Relaxed structures: Fm-3m TiN(100) on P63mc InN(11-20)

4 cells of TiN(100) on 1 of InN(11-20), with [01-1] along [0001]; the film is strained by +2.5% and −4.4% in the plane and +0.4% along its normal. The learned potential PET-MAD placed the film on the substrate, for up to three pairs of terminations. DFT then relaxed up to 6 Å on each side of the interface, with the rest of the substrate held and the rest of the film rigid, and the same atoms of each slab alone.

The strained slab of Fm-3m TiN(100) alone (24 N and 24 Ti atoms), relaxed in r2SCAN+rVV10:
48
Lattice="5.723 0 0 0 6.1322 0 0 0 24" pbc="T T F"
N 2.017 3.064 6.654
N 4.88 3.064 6.654
N 2.018 6.13 6.654
N 4.878 6.13 6.654
Ti 0.587 1.531 6.833
Ti 3.448 1.532 6.833
Ti 0.587 4.598 6.833
Ti 3.448 4.597 6.833
N 0.587 1.532 8.811
N 3.448 1.532 8.811
N 0.587 4.598 8.811
N 3.448 4.598 8.811
Ti 2.018 3.065 8.851
Ti 4.879 3.065 8.851
Ti 2.018 6.131 8.851
Ti 4.879 6.131 8.851
Ti 0.587 1.532 10.904
Ti 3.449 1.532 10.903
Ti 0.587 4.598 10.903
Ti 3.449 4.598 10.904
N 2.018 3.065 10.968
N 4.879 3.065 10.968
N 2.018 6.131 10.969
N 4.879 6.131 10.969
N 0.588 1.532 13.047
N 3.45 1.532 13.047
N 0.588 4.598 13.047
N 3.45 4.598 13.047
Ti 2.017 0 13.075
Ti 4.879 0 13.075
Ti 2.017 3.066 13.075
Ti 4.879 3.066 13.075
Ti 0.586 1.531 15.162
Ti 3.448 1.531 15.162
N 2.019 3.064 15.181
N 4.88 3.064 15.181
Ti 0.586 4.597 15.162
Ti 3.448 4.597 15.162
N 2.019 6.13 15.181
N 4.88 6.13 15.181
Ti 2.018 3.063 17.17
Ti 4.88 3.063 17.17
Ti 2.018 6.129 17.17
Ti 4.88 6.129 17.17
N 0.589 1.532 17.36
N 3.45 1.532 17.36
N 0.589 4.598 17.36
N 3.45 4.598 17.36
